Relaxed structures from a DFT study of gaseous ClO2; name: chlorine dioxide

They can include metastable forms and fragments. An ion may have rearranged or come apart. Learned potentials proposed many of the starting structures.

The neutral form of ClO2 (1 Cl and 2 O atoms, doublet), relaxed in ωB97X-D3(BJ):
3
pbc="F F F"
Cl -0.214 0.273 -0.378
O -0.81 0.206 0.956
O 1.024 -0.479 -0.578

The cation of ClO2 (1 Cl and 2 O atoms, charge +1, singlet), relaxed in ωB97X-D3(BJ):
3
pbc="F F F"
Cl -0.194 0.243 -0.336
O -0.793 0.209 0.922
O 0.987 -0.452 -0.586

The anion of ClO2 (1 Cl and 2 O atoms, charge -1, singlet), relaxed in ωB97X-D3(BJ):
3
pbc="F F F"
Cl -0.237 0.312 -0.416
O -0.824 0.212 1.021
O 1.061 -0.523 -0.605
